Relaxed point defects in Cs2NaSbCl6 (Fm-3m)

Each is one defect in a periodic cell, named by the atoms that it adds and removes. Nearby atoms may have rearranged, and its site needn't be the most stable one. Unless it was free, the lattice is the bulk crystal's, which may come from another functional.

One Cl vacancy (Cl29Cs10Na5Sb5, charge +1), relaxed in r2SCAN+rVV10:
49
Lattice="0 10.6771 0 -10.6771 5.3385 -5.3385 -5.3385 5.3385 10.6771" pbc="T T T"
Cl -10.601 10.678 -2.732
Cl -10.291 16.019 -2.71
Cs -7.975 8.135 -2.553
Cl -5.355 10.686 -2.605
Cs -7.973 13.222 -2.554
Sb -10.594 16.016 -0.061
Na -5.291 5.338 0.018
Cl -2.601 5.345 0.022
Cl -10.645 7.977 -0.022
Cl -5.355 8.038 0.034
Na -10.709 10.68 0.01
Cl -8.008 10.679 0.047
Na -0.093 10.681 0.002
Cl -5.351 13.316 0.047
Cl -10.648 13.381 -0.036
Cl -8.005 5.335 0.099
Sb -5.384 10.677 0.053
Cl -2.717 10.674 0.106
Cs -13.361 13.479 2.48
Cs -13.359 18.55 2.482
Cs -2.664 2.707 2.647
Cs -2.667 7.972 2.649
Cl -10.697 16.006 2.58
Cs -8.038 7.956 2.668
Cl -5.508 10.669 2.67
Cs -8.039 13.396 2.669
Cl -5.402 5.34 2.761
Cl -10.777 10.69 2.754
Cl -2.605 10.68 5.126
Cl -2.714 5.333 5.233
Cl -5.426 7.985 5.349
Cl -10.703 8.08 5.335
Cl -8.422 10.675 5.327
Na -5.289 10.677 5.32
Cl -15.825 13.364 5.322
Sb -15.944 16.017 5.326
Cl -13.339 16.016 5.273
Na -10.656 16.019 5.332
Cl -15.818 18.67 5.324
Sb -5.341 5.338 5.364
Sb -10.849 10.678 5.352
Cl -10.705 13.277 5.362
Cl -5.432 13.369 5.351
Cl -7.979 16.018 5.466
Cl -5.072 5.338 8.039
Cl -10.67 10.663 7.957
Cl -5.397 10.679 7.992
Cs -8.007 7.973 8.095
Cs -8.007 13.386 8.095

One Cl vacancy (Cl29Cs10Na5Sb5, charge -1), loosely relaxed in r2SCAN+rVV10:
49
Lattice="0 10.6771 0 -10.6771 5.3385 -5.3385 -5.3385 5.3385 10.6771" pbc="T T T"
Cl -10.659 10.67 -2.679
Cl -10.381 16.02 -2.656
Cl -5.752 5.336 -2.601
Cs -7.975 8.088 -2.57
Cl -5.315 10.684 -2.637
Cs -7.975 13.266 -2.572
Cl -2.662 5.338 -0.142
Cl -13.232 16.02 -0.147
Na -5.345 5.34 0.032
Cl -10.616 7.978 0.016
Cl -5.24 8.046 -0.004
Na -10.639 10.68 0.025
Sb -5.216 10.678 0.024
Cl -2.587 10.677 -0.01
Cl -5.241 13.311 0.013
Cl -10.626 13.379 0.003
Sb -10.582 16.016 0.018
Cl -7.919 10.678 0.147
Cl -8.024 5.331 0.301
Cs -2.607 2.671 2.6
Cs -2.608 8.004 2.599
Cl -11.053 10.683 2.639
Cl -5.155 10.667 2.612
Cs -13.334 13.396 2.616
Cl -10.784 16.009 2.627
Cs -13.33 18.634 2.615
Cl -5.332 5.351 2.728
Cs -8.192 8.199 2.915
Cs -8.191 13.162 2.907
Cl -2.695 5.338 5.107
Sb -5.269 5.339 5.322
Cl -11.014 7.969 5.319
Cl -5.221 7.964 5.318
Na -15.763 10.675 5.311
Sb -11.366 10.674 5.344
Cl -7.755 10.686 5.304
Na -5.214 10.678 5.345
Cl -11.02 13.378 5.327
Cl -5.22 13.393 5.308
Sb -15.968 16.014 5.334
Na -10.692 16.012 5.343
Cl -15.886 13.369 5.373
Cl -13.427 16.018 5.439
Cl -7.991 16.014 5.375
Cl -15.889 18.66 5.38
Cs -8.274 8.263 7.73
Cs -8.268 13.104 7.736
Cl -4.983 5.334 7.982
Cl -5.179 10.68 8.075

One Cs vacancy (Cl30Cs9Na5Sb5, charge -1), loosely relaxed in r2SCAN+rVV10:
49
Lattice="0 10.6771 0 -10.6771 5.3385 -5.3385 -5.3385 5.3385 10.6771" pbc="T T T"
Na -10.622 5.396 -5.299
Cl -10.788 10.811 -2.727
Cs -8.001 13.343 -2.681
Cl -10.766 15.878 -2.619
Na -5.388 5.394 -0.063
Na -10.632 10.62 -0.06
Cl -2.656 5.378 -0.037
Sb -5.308 10.714 0.007
Cl -2.677 10.698 0.021
Sb -10.684 15.974 0.02
Cl -8.053 5.185 0.108
Cl -10.763 7.94 0.092
Cl -5.251 8.068 0.113
Cl -7.947 10.828 0.076
Cl -10.748 13.346 0.071
Cl -5.24 13.34 0.054
Cl -13.326 15.974 0.059
Cs -8.008 7.995 2.593
Cl -5.267 10.737 2.645
Cl -10.69 15.968 2.65
Cs -13.363 18.673 2.641
Cs -2.591 2.675 2.655
Cl -5.305 5.323 2.692
Cs -2.682 8.019 2.681
Cl -10.646 10.644 2.673
Cs -13.339 13.335 2.729
Cs -7.989 13.333 2.681
Cl -10.614 8.005 5.24
Cl -13.294 10.541 5.205
Cl -10.566 13.279 5.245
Cl -13.399 16.154 5.236
Sb -5.337 5.334 5.327
Cl -5.325 7.975 5.325
Sb -10.663 10.638 5.302
Cl -8.02 10.617 5.266
Na -5.334 10.674 5.329
Cl -5.348 13.376 5.335
Cl -7.973 16.025 5.288
Cl -2.7 5.325 5.37
Na -10.72 15.957 5.38
Cl -10.58 10.526 7.941
Cl -5.371 5.328 7.965
Cs -7.986 8.014 7.977
Cl -5.412 10.735 8.016
Cs -8.077 13.353 8.005
Cl -10.563 16.152 8.05
Cl -5.437 8.07 10.548
Cl -5.417 13.342 10.608
Sb -5.363 10.714 10.655

One Sb vacancy (Cl30Cs10Na5Sb4, charge -3), relaxed in r2SCAN+rVV10:
49
Lattice="0 10.6771 0 -10.6771 5.3385 -5.3385 -5.3385 5.3385 10.6771" pbc="T T T"
Na -10.687 16.016 -5.292
Cl -10.684 10.675 -2.745
Cl -10.672 16.016 -2.592
Cs -7.782 8.245 -2.434
Cs -7.778 13.107 -2.437
Cl -8.089 5.336 0.042
Na -5.346 5.336 0
Cl -2.599 5.34 -0.043
Cl -5.345 7.914 0.002
Cl -10.753 7.966 0.025
Cl -13.359 10.675 0.044
Na -10.676 10.676 -0.048
Cl -8.106 10.679 0.001
Cl -2.579 10.676 -0.002
Cl -10.752 13.386 0.026
Cl -5.34 13.436 -0.003
Sb -10.695 16.015 0.019
Cl -13.345 16.017 0.079
Cs -2.903 2.429 2.432
Cs -7.781 8.244 2.44
Cs -2.907 8.247 2.435
Cs -7.778 13.113 2.436
Cl -5.299 5.337 2.746
Cl -10.75 10.677 2.674
Cs -13.349 13.344 2.668
Cl -10.701 16.015 2.66
Cs -13.348 18.686 2.669
Cl -5.342 10.68 2.762
Cl -10.713 8.046 5.268
Cl -13.34 10.679 5.289
Sb -10.698 10.675 5.321
Na -5.387 10.673 5.332
Cl -10.712 13.304 5.263
Cl -15.944 13.386 5.312
Sb -16.004 16.016 5.322
Cl -13.353 16.015 5.256
Na -10.637 16.014 5.348
Cl -7.935 16.018 5.328
Cl -15.943 18.645 5.314
Sb -5.323 5.336 5.354
Cl -5.305 7.965 5.409
Cl -8.088 10.674 5.352
Cl -5.309 13.385 5.407
Cl -10.724 10.679 7.93
Cl -10.682 16.013 7.916
Cl -5.271 5.336 8.002
Cl -5.32 10.679 8.018
Cs -8.243 7.769 8.235
Cs -8.245 13.579 8.239

One interstitial Cl atom (Cl31Cs10Na5Sb5, charge +1), loosely relaxed in r2SCAN+rVV10:
51
Lattice="0 10.6771 0 -10.6771 5.3385 -5.3385 -5.3385 5.3385 10.6771" pbc="T T T"
Cl -10.613 10.758 -2.746
Cl -10.6 15.912 -2.671
Cl -5.347 10.816 -2.615
Cs -7.793 8.033 -2.46
Cs -7.983 13.264 -2.295
Cl -10.686 7.965 -0.168
Sb -10.63 16.021 -0.057
Cl -2.497 4.807 0.048
Na -5.201 5.313 0.007
Cl -7.997 5.412 0.01
Cl -0.693 7.79 0.042
Cl -5.066 8.022 -0.03
Na -0.254 10.4 0.001
Na -10.685 10.665 -0.011
Cl -10.598 13.364 0.042
Cl -7.971 10.529 0.064
Sb -5.336 10.703 0.071
Cl -2.731 11.073 0.117
Cl -5.541 13.29 0.241
Cs -13.35 18.614 2.239
Cs -13.197 13.412 2.41
Cs -7.921 7.943 2.56
Cl -10.72 16.108 2.606
Cl -5.338 5.41 2.725
Cl -10.632 10.641 2.715
Cl -5.39 10.559 2.666
Cs -8.11 13.42 2.687
Cs -2.744 2.666 2.803
Cs -2.776 7.973 2.84
Cl -2.631 10.614 5.228
Cl -5.37 13.368 5.211
Sb -5.412 5.315 5.343
Cl -10.051 8.129 5.279
Cl -13.238 9.311 5.306
Sb -10.574 10.625 5.324
Cl -8.127 10.972 5.316
Cl -13.925 11.5 5.284
Cl -10.82 13.36 5.344
Cl -15.108 13.553 5.309
Cl -7.996 15.913 5.263
Sb -15.983 16.112 5.343
Na -10.782 16.099 5.332
Cl -13.46 16.76 5.311
Cl -2.712 5.382 5.354
Na -5.353 10.652 5.361
Cl -5.468 7.973 5.453
Cs -8.163 13.436 7.883
Cl -5.452 5.182 7.996
Cs -7.936 7.941 8.016
Cl -10.578 10.564 7.971
Cl -5.38 10.839 8.065

One interstitial Cl atom (Cl31Cs10Na5Sb5, charge -1), relaxed in r2SCAN+rVV10:
51
Lattice="0 10.6771 0 -10.6771 5.3385 -5.3385 -5.3385 5.3385 10.6771" pbc="T T T"
Cl -10.638 13.599 -5.252
Cl -10.635 10.226 -2.666
Cs -8.07 13.586 -2.624
Cl -10.449 5.834 -2.547
Cs -7.709 8.12 -2.309
Cl -10.643 13.441 -0.281
Cl -13.241 16.091 -0.109
Cl -1.309 2.827 -0.033
Na -5.153 5.402 0.015
Cl -2.558 5.808 -0.05
Cl -13.337 10.627 -0.002
Na -10.624 10.712 -0.003
Cl -7.963 10.855 -0.014
Cl -5.203 13.373 -0.046
Sb -10.594 16.11 0.049
Sb -5.25 10.788 0.063
Cl -7.964 5.396 0.196
Cl -5.357 8.102 0.238
Cl -2.716 10.555 0.265
Cl -10.642 8.008 0.461
Cs -13.259 13.329 2.176
Cs -2.48 7.969 2.579
Cl -5.301 5.166 2.727
Cs -7.892 8.173 2.687
Cl -5.398 10.941 2.693
Cl -10.601 11.036 2.699
Cs -7.977 13.425 2.739
Cl -10.744 15.745 2.663
Cs -13.473 18.709 2.821
Cs -2.766 2.682 2.929
Cl -5.221 8.021 5.028
Cl -10.461 8.126 5.056
Cl -7.936 16.115 5.227
Sb -5.325 5.393 5.335
Cl -13.167 10.509 5.275
Sb -10.613 10.77 5.336
Cl -14.23 13.64 5.295
Na -5.262 10.722 5.384
Cl -7.927 10.79 5.372
Na -15.903 11.059 5.383
Sb -15.855 15.609 5.378
Na -10.755 16.062 5.366
Cl -10.509 13.369 5.637
Cl -5.351 13.441 5.582
Cl -13.298 16.694 5.593
Cs -8.092 8.127 7.69
Cl -5.369 5.677 7.967
Cl -5.148 10.436 8.049
Cl -10.704 10.601 7.978
Cl -10.41 16.061 8.108
Cs -7.793 13.493 8.192

One interstitial Cs atom (Cl30Cs11Na5Sb5, charge +1), relaxed in r2SCAN+rVV10:
51
Lattice="0 10.6771 0 -10.6771 5.3385 -5.3385 -5.3385 5.3385 10.6771" pbc="T T T"
Cl -10.809 7.997 -5.064
Cl -5.703 4.832 -2.704
Cs -7.992 7.957 -2.697
Cl -10.329 11.019 -2.728
Cl -5.637 11.108 -2.68
Cl -10.192 15.574 -2.703
Cs -7.984 13.267 -1.012
Cl -5.194 8 -0.38
Cl -10.703 7.958 -0.182
Cl -2.674 10.593 -0.121
Na -5.326 5.291 -0.037
Cl -2.611 5.3 0.003
Na -10.629 10.643 -0.018
Sb -5.255 10.558 0.019
Cl -13.339 10.671 -0.006
Sb -10.692 16.018 0.005
Cl -10.978 13.379 0.225
Cl -7.925 10.283 0.279
Cl -8.033 5.503 0.473
Cl -5.147 13.233 0.531
Cs -13.356 18.695 2.34
Cs -13.442 13.318 2.532
Cl -10.92 16.061 2.531
Cs -2.48 7.933 2.587
Cl -5.112 10.295 2.557
Cl -5.202 5.462 2.702
Cl -10.453 10.998 2.74
Cs -2.642 2.766 2.754
Cs -7.799 7.987 2.754
Cs -7.933 13.441 2.978
Cl -10.487 8.078 4.758
Cl -13.266 10.887 4.875
Cl -13.375 15.596 5.049
Cl -2.597 10.734 5.096
Sb -5.301 5.38 5.322
Cl -5.268 7.942 5.315
Na -5.301 10.644 5.295
Sb -10.62 10.712 5.251
Cl -5.315 13.322 5.32
Na -10.664 16.023 5.315
Cl -7.97 16.077 5.335
Na -15.975 21.308 5.321
Cl -8.007 10.668 5.429
Cl -10.567 13.307 5.576
Cs -13.298 18.616 6.336
Cl -5.375 5.448 7.926
Cs -7.932 13.355 7.885
Cs -8.105 7.948 8.019
Cl -5.447 10.332 8.028
Cl -5.444 13.238 10.119
Sb -5.356 10.556 10.59

One interstitial Na atom (Cl30Cs10Na6Sb5, charge +1), relaxed in r2SCAN+rVV10:
51
Lattice="0 10.6771 0 -10.6771 5.3385 -5.3385 -5.3385 5.3385 10.6771" pbc="T T T"
Cl -10.665 8.045 -5.32
Cl -10.605 10.748 -2.725
Cs -7.979 8.005 -2.635
Cl -5.408 10.73 -2.626
Cl -10.524 15.855 -2.626
Cs -7.96 13.326 -2.068
Cl -10.667 7.972 -0.195
Cl -5.295 8.04 -0.055
Na -0.029 0.023 -0.011
Na -5.323 5.346 0.007
Cl -2.609 5.345 -0.009
Sb -0.025 5.3 -0.01
Sb -5.313 10.635 0.036
Na -10.673 10.673 -0.008
Cl -2.689 10.651 -0.013
Sb -10.677 16.012 -0.005
Cl -7.975 10.606 0.145
Cl -8.037 5.381 0.167
Cl -5.285 13.324 0.156
Cl -10.68 13.375 0.19
Cs -13.392 18.701 2.065
Cs -2.67 2.661 2.606
Cl -5.296 10.56 2.636
Cs -13.37 13.338 2.628
Cl -10.831 16.171 2.621
Cl -5.378 5.445 2.695
Cs -8.03 8.004 2.677
Cs -2.646 8.002 2.656
Cl -10.737 10.607 2.718
Cs -8.003 13.345 2.727
Cl -2.693 5.399 5.184
Cl -2.638 10.627 5.168
Cl -5.389 13.358 5.178
Sb -5.357 5.369 5.297
Cl -13.337 10.648 5.33
Sb -10.645 10.705 5.34
Cl -8.064 10.67 5.342
Na -5.352 10.661 5.328
Cl -10.687 13.294 5.321
Cl -13.349 16.022 5.337
Na -10.648 15.986 5.334
Cl -7.98 16.027 5.345
Cl -15.984 18.667 5.284
Na -13.339 18.674 5.337
Cl -10.693 8.014 5.385
Cl -5.38 7.966 5.381
Cl -5.262 5.279 7.958
Cs -8.027 7.98 8.017
Cl -10.695 10.653 7.987
Cl -5.32 10.69 8.021
Cs -7.984 13.366 7.989

Cl in place of one Cs atom (Cl31Cs9Na5Sb5, charge -2), relaxed in r2SCAN+rVV10:
50
Lattice="0 10.6771 0 -10.6771 5.3385 -5.3385 -5.3385 5.3385 10.6771" pbc="T T T"
Na -10.499 5.609 -4.675
Cl -10.774 10.919 -2.788
Cs -7.605 13.229 -2.701
Cl -10.55 14.682 -2.564
Cl -10.208 7.163 -2.383
Sb -10.574 16.218 -0.426
Cl -8 5.181 -0.094
Na -5.358 5.427 -0.068
Cl -2.614 5.438 -0.072
Na -10.601 10.684 -0.069
Sb -5.243 10.719 -0.013
Cl -7.877 10.869 -0.015
Cl -5.172 13.364 -0.037
Cl -5.214 8.096 0.082
Cl -2.587 10.718 0.151
Cl -10.928 13.347 0.348
Cl -10.601 8.045 0.654
Cs -2.778 2.879 2.518
Cl -5.403 5.346 2.639
Cl -5.391 10.759 2.587
Cs -8.169 13.449 2.576
Cl -10.682 15.977 2.629
Cs -7.933 7.943 2.681
Cs -13.303 18.645 2.676
Cs -2.833 7.908 2.76
Cl -10.69 10.755 2.756
Cs -13.259 13.455 2.815
Cl -2.584 10.978 4.899
Cl -7.975 10.641 5.206
Cl -2.681 5.128 5.293
Cl -10.532 8.051 5.276
Cl -13.259 10.518 5.291
Sb -10.625 10.689 5.324
Na -5.248 10.725 5.276
Cl -5.503 13.425 5.307
Na -10.655 16.003 5.264
Sb -15.99 16.134 5.291
Cl -13.347 16.209 5.327
Sb -5.296 5.335 5.378
Cl -5.173 8.025 5.412
Cl -10.531 13.323 5.364
Cl -7.922 16.133 5.381
Cl -5.252 5.317 7.93
Cs -7.885 8.049 7.938
Cl -5.269 10.762 7.938
Cl -10.395 10.574 7.976
Cs -8.015 13.373 7.981
Cl -10.384 16.098 8.014
Cl -5.414 8.106 10.34
Cl -5.401 13.352 10.361

Cl in place of one Na atom (Cl31Cs10Na4Sb5, charge +2), loosely relaxed in r2SCAN+rVV10:
50
Lattice="0 10.6771 0 -10.6771 5.3385 -5.3385 -5.3385 5.3385 10.6771" pbc="T T T"
Cl -10.65 8.301 -5.312
Cl -10.666 15.995 -5.2
Cl -10.677 10.684 -2.925
Cl -5.342 5.354 -2.654
Cs -7.921 7.946 -2.695
Cs -7.926 13.433 -2.715
Cl -10.79 16.011 -2.619
Cl -8.207 10.716 -0.345
Cl -8.215 5.329 -0.063
Sb -5.483 10.678 -0.066
Sb -10.754 16.014 -0.066
Na -5.448 5.344 0.049
Cl -2.451 5.302 0.002
Sb -0.007 5.332 -0.003
Cl -0.02 7.694 -0.009
Cl -10.759 7.888 -0.023
Cl -5.431 8.018 0.026
Cl -3.025 10.653 -0.011
Cl -5.388 13.343 0.004
Cl -10.781 13.467 -0.028
Na -10.729 10.673 0.07
Cl -13.296 16.035 0.144
Cl -10.688 16.013 2.443
Cs -2.809 2.557 2.629
Cs -2.813 8.105 2.626
Cl -5.461 10.679 2.606
Cs -7.968 8.065 2.709
Cl -10.482 10.671 2.719
Cs -13.256 13.206 2.692
Cs -7.969 13.286 2.663
Cs -13.264 18.837 2.703
Cl -5.289 5.337 2.822
Cl -2.677 5.314 5.243
Cl -10.646 8.012 5.28
Cl -12.989 10.715 5.265
Na -5.276 10.676 5.262
Cl -10.583 13.337 5.259
Cl -13.573 16.028 5.331
Na -10.571 16.014 5.279
Sb -5.269 5.335 5.424
Cl -5.223 7.928 5.403
Sb -10.532 10.678 5.368
Cl -5.246 13.416 5.398
Cl -7.849 16.028 5.367
Cl -7.817 10.628 5.639
Cl -5.268 5.331 8.006
Cs -8.08 7.906 8.008
Cs -8.074 13.419 7.991
Cl -10.714 16.002 7.966
Cl -5.332 10.648 8.261

Cl in place of one Na atom (Cl31Cs10Na4Sb5, charge +4), relaxed in r2SCAN+rVV10:
50
Lattice="0 10.6771 0 -10.6771 5.3385 -5.3385 -5.3385 5.3385 10.6771" pbc="T T T"
Cl -10.665 10.64 -2.874
Cs -8.031 7.816 -2.818
Cs -8.032 13.53 -2.837
Cl -5.347 5.35 -2.624
Cl -5.531 10.649 -2.475
Cl -10.805 15.998 -2.543
Cl -8.198 5.33 -0.075
Sb -5.439 10.666 -0.05
Cl -3.077 10.651 -0.073
Cl -5.46 13.099 -0.067
Sb -10.717 16.009 -0.068
Cl -0.04 2.929 0.02
Na -5.426 5.336 0.033
Cl -2.458 5.291 0.04
Sb -0.01 5.297 0.015
Cl -0.053 7.665 0.022
Cl -10.679 7.861 -0.018
Cl -5.513 8.233 -0.032
Cl -7.849 10.693 -0.005
Cl -10.681 13.482 -0.013
Na -10.702 10.675 0.072
Cl -13.236 16.012 0.066
Cl -0.255 10.628 0.165
Cl -5.456 10.685 2.379
Cl -10.699 16.009 2.404
Cs -2.712 2.665 2.724
Cl -5.268 5.325 2.679
Cs -2.71 7.971 2.724
Cl -10.504 10.686 2.736
Cs -13.318 13.185 2.671
Cs -13.323 18.836 2.684
Cs -8.022 7.986 2.83
Cs -8.014 13.368 2.824
Cl -13.099 10.691 5.249
Na -10.621 16.019 5.235
Cl -2.678 5.317 5.28
Cl -5.247 7.939 5.328
Cl -10.711 8.011 5.343
Na -5.274 10.659 5.346
Cl -5.248 13.382 5.32
Sb -5.298 5.324 5.379
Sb -10.611 10.684 5.353
Cl -7.868 10.66 5.379
Cl -10.692 13.345 5.352
Cl -13.587 15.989 5.353
Cl -7.913 16.013 5.357
Cl -5.362 5.321 7.898
Cs -7.994 7.996 7.865
Cs -7.981 13.323 7.87
Cl -5.344 10.636 8.271

Cl in place of one Na atom (Cl31Cs10Na4Sb5, charge -2), loosely relaxed in r2SCAN+rVV10:
50
Lattice="0 10.6771 0 -10.6771 5.3385 -5.3385 -5.3385 5.3385 10.6771" pbc="T T T"
Cl -10.663 5.337 -5.329
Cs -8.176 13.41 -2.758
Cs -8.168 7.945 -2.747
Cl -10.813 10.69 -2.671
Cl -5.399 10.678 -2.629
Cl -10.731 16.009 -2.361
Na -5.349 5.331 -0.095
Cl -2.666 5.33 -0.142
Cl -5.386 8.03 -0.075
Cl -2.97 10.663 -0.071
Cl -5.368 13.313 -0.064
Cl -0.006 2.833 0.002
Cl -8.038 5.326 -0.039
Cl -10.734 7.982 0.019
Na -10.764 10.677 0.014
Cl -8.189 10.685 -0.002
Sb -5.415 10.672 -0.034
Cl -10.747 13.373 0.043
Cl -13.301 16.02 0.023
Sb -10.702 16.014 0.084
Cs -2.596 2.598 2.507
Cl -5.314 5.343 2.479
Cs -2.6 8.068 2.502
Cl -5.267 10.665 2.628
Cs -8.006 8.003 2.665
Cl -10.726 10.674 2.705
Cs -8.005 13.347 2.664
Cs -13.416 13.278 2.826
Cs -13.419 18.746 2.824
Cl -10.697 16.021 2.858
Sb -5.312 5.335 5.257
Cl -2.71 5.331 5.328
Cl -5.272 7.977 5.305
Cl -7.814 10.675 5.337
Na -5.243 10.673 5.32
Cl -5.273 13.368 5.306
Cl -10.636 8.036 5.403
Cl -13.034 10.681 5.385
Sb -10.59 10.676 5.362
Cl -10.631 13.32 5.399
Na -10.665 16.018 5.429
Cl -7.975 16.016 5.372
Cl -13.351 16.018 5.464
Cl -5.294 5.333 7.707
Cl -10.631 10.675 7.961
Cl -5.21 10.659 8.005
Cs -7.852 7.943 8.075
Cs -7.861 13.393 8.06
Cl -5.36 13.18 10.645
Sb -5.342 10.676 10.671

Cl in place of one Na atom (Cl31Cs10Na4Sb5, charge +1, atomic moments summing to 0.9 μB), loosely relaxed in r2SCAN+rVV10:
50
Lattice="0 10.6771 0 -10.6771 5.3385 -5.3385 -5.3385 5.3385 10.6771" pbc="T T T"
Cl -10.663 8.272 -5.323
Cl -10.645 15.918 -5.249
Cl -10.727 10.687 -2.917
Cl -5.372 5.362 -2.681
Cs -8 13.491 -2.683
Cs -7.991 7.898 -2.649
Cl -10.842 16.045 -2.407
Cl -8.177 10.726 -0.369
Cl -2.459 5.299 -0.063
Sb -5.463 10.675 -0.057
Cl -8.138 5.317 0.018
Na -5.413 5.336 -0.022
Cl -5.418 8.026 -0.013
Cl -3 10.645 0.011
Cl -5.36 13.326 -0.049
Cl -10.766 13.415 0.006
Cl -10.706 7.951 0.055
Na -10.71 10.683 0.06
Sb -10.746 16.026 0.075
Cl -13.341 16.057 0.201
Cl -5.231 5.333 2.608
Cl -5.488 10.682 2.616
Cs -7.976 13.365 2.649
Cs -2.798 2.555 2.662
Cs -7.977 7.991 2.694
Cs -2.786 8.119 2.657
Cl -10.424 10.676 2.717
Cs -13.25 13.223 2.655
Cl -10.745 16.008 2.712
Cs -13.254 18.825 2.676
Cl -2.66 5.303 5.229
Cl -12.999 10.734 5.214
Sb -5.281 5.336 5.306
Cl -10.668 8.031 5.34
Na -5.297 10.675 5.274
Cl -10.576 13.326 5.311
Na -10.609 16.019 5.35
Cl -7.902 16.042 5.309
Cl -5.252 7.959 5.351
Sb -10.541 10.684 5.358
Cl -5.308 13.389 5.351
Cl -13.56 16.014 5.361
Cl -7.844 10.622 5.66
Cl -5.242 5.336 7.797
Cs -8.041 7.872 7.983
Cs -8.035 13.453 7.965
Cl -10.696 15.991 7.994
Cl -5.289 10.626 8.228
Cl -5.357 13.055 10.648
Sb -5.343 10.66 10.659

Cl in place of one Na atom (Cl31Cs10Na4Sb5, charge +3, atomic moments summing to 0.8 μB), loosely relaxed in r2SCAN+rVV10:
50
Lattice="0 10.6771 0 -10.6771 5.3385 -5.3385 -5.3385 5.3385 10.6771" pbc="T T T"
Cl -10.671 10.659 -2.888
Cs -8.02 13.508 -2.751
Cl -5.336 5.351 -2.65
Cs -8.019 7.836 -2.741
Cl -5.421 10.643 -2.549
Cl -10.821 16.006 -2.482
Cl -7.911 10.708 -0.112
Cl -0.023 2.947 0.01
Cl -8.162 5.322 -0.036
Na -5.425 5.331 0.002
Cl -2.465 5.303 0.029
Sb -0.019 5.309 0.01
Cl -0.036 7.672 -0.007
Cl -10.683 7.91 0.007
Cl -5.499 8.153 0.025
Cl -3.005 10.642 0.019
Cl -0.251 10.643 -0.018
Na -10.674 10.67 0.049
Sb -5.436 10.668 -0.031
Cl -5.438 13.186 -0.005
Cl -10.689 13.429 -0.004
Sb -10.725 16.009 0.007
Cl -13.293 16.019 0.14
Cl -5.509 10.682 2.482
Cl -10.706 16.002 2.575
Cs -2.71 2.597 2.705
Cl -5.259 5.321 2.665
Cs -2.711 8.048 2.707
Cl -10.559 10.671 2.721
Cs -13.272 13.203 2.664
Cs -8.053 13.356 2.745
Cs -13.272 18.808 2.67
Cs -8.058 7.99 2.761
Cl -2.682 5.315 5.208
Sb -5.278 5.327 5.296
Cl -5.275 7.922 5.287
Cl -10.699 8.009 5.342
Cl -13.144 10.679 5.284
Na -5.304 10.667 5.275
Cl -10.682 13.326 5.337
Cl -5.277 13.408 5.277
Cl -13.595 15.996 5.341
Na -10.618 16.007 5.315
Cl -7.881 16.01 5.339
Sb -10.638 10.671 5.36
Cl -7.909 10.647 5.478
Cl -5.258 5.32 7.775
Cs -8.021 7.951 7.909
Cs -8.01 13.367 7.9
Cl -5.352 10.64 8.257

Cl in place of one Na atom (Cl31Cs10Na4Sb5, charge -1, atomic moments summing to 0.8 μB), loosely relaxed in r2SCAN+rVV10:
50
Lattice="0 10.6771 0 -10.6771 5.3385 -5.3385 -5.3385 5.3385 10.6771" pbc="T T T"
Cl -10.674 5.34 -5.338
Cl -10.674 8.13 -5.332
Cl -10.818 10.689 -2.735
Cs -8.077 13.405 -2.654
Cs -8.074 7.948 -2.65
Cl -5.441 10.677 -2.634
Cl -10.743 16.007 -2.345
Na -5.341 5.328 -0.089
Cl -2.606 5.333 -0.148
Cl -5.394 8.026 -0.07
Cl -8.192 10.689 -0.054
Cl -2.993 10.655 -0.095
Cl -5.366 13.313 -0.063
Cl -8.034 5.323 -0.008
Cl -10.726 7.981 0.023
Na -10.764 10.676 0.002
Sb -5.441 10.671 -0.028
Cl -10.746 13.371 0.044
Cl -13.305 16.025 0.067
Sb -10.697 16.013 0.103
Cl -5.259 5.339 2.483
Cs -2.685 2.604 2.597
Cs -2.689 8.062 2.597
Cl -5.298 10.666 2.634
Cs -8.006 8.005 2.667
Cl -10.7 10.672 2.698
Cs -13.327 13.283 2.735
Cs -8.005 13.343 2.664
Cs -13.327 18.743 2.732
Cl -10.749 16.026 2.852
Sb -5.316 5.335 5.235
Cl -2.709 5.326 5.283
Cl -5.272 7.977 5.304
Na -5.249 10.672 5.327
Cl -5.282 13.368 5.299
Cl -7.978 16.018 5.339
Cl -10.638 8.037 5.401
Cl -13.018 10.685 5.406
Sb -10.571 10.677 5.356
Cl -7.82 10.669 5.386
Cl -10.628 13.324 5.392
Na -10.672 16.022 5.423
Cl -13.41 16.018 5.473
Cl -5.282 5.329 7.682
Cs -7.942 7.945 7.984
Cl -10.589 10.676 7.964
Cs -7.946 13.394 7.974
Cl -5.202 10.664 8.065
Sb -5.339 10.677 10.671
Cl -5.345 13.223 10.66

Cs in place of one Cl atom (Cl29Cs11Na5Sb5, charge +2), relaxed in r2SCAN+rVV10:
50
Lattice="0 10.6771 0 -10.6771 5.3385 -5.3385 -5.3385 5.3385 10.6771" pbc="T T T"
Cl -9.985 15.878 -2.875
Cl -10.546 10.664 -2.719
Cl -5.366 10.687 -2.593
Cs -7.851 8.118 -2.456
Cs -7.951 13.024 -2.195
Cl -10.67 7.894 -0.253
Sb -10.526 15.949 -0.156
Na -5.187 5.307 0.043
Na -0.386 0.542 0.108
Cl -2.494 4.826 0.11
Cl -7.965 5.374 0.091
Cl -0.562 7.879 0.08
Cl -5.24 8.006 0.081
Na -10.759 10.607 0.05
Sb -5.441 10.628 0.128
Cl -10.58 13.32 0.069
Cl -8.091 10.519 0.243
Cl -2.851 10.763 0.211
Cl -5.455 13.289 0.186
Cs -13.364 18.358 1.911
Cs -13.309 13.461 2.363
Cl -10.713 16.078 2.424
Cs -8.047 7.939 2.694
Cs -2.764 7.856 2.707
Cl -5.475 10.574 2.699
Cs -8.051 13.494 2.655
Cs -2.878 2.653 2.779
Cl -5.433 5.393 2.828
Cl -11.083 10.552 2.839
Cl -2.576 10.5 4.963
Cs -13.675 9.406 5.081
Cl -8.202 10.895 5.067
Cl -5.494 13.338 5.235
Cl -10.702 13.414 5.23
Cl -13.365 16.724 5.177
Cl -2.764 5.319 5.252
Cl -15.098 13.446 5.298
Sb -15.961 16.037 5.347
Na -10.734 16.159 5.331
Sb -5.407 5.329 5.381
Cl -5.475 7.939 5.427
Na -5.281 10.618 5.356
Sb -10.548 10.853 5.427
Cl -8.018 16.02 5.378
Cl -10.401 8.218 5.499
Cl -5.432 10.742 8.01
Cl -10.252 10.865 7.99
Cs -8 13.553 8.019
Cs -8.009 7.936 8.054
Cl -5.196 5.271 8.17
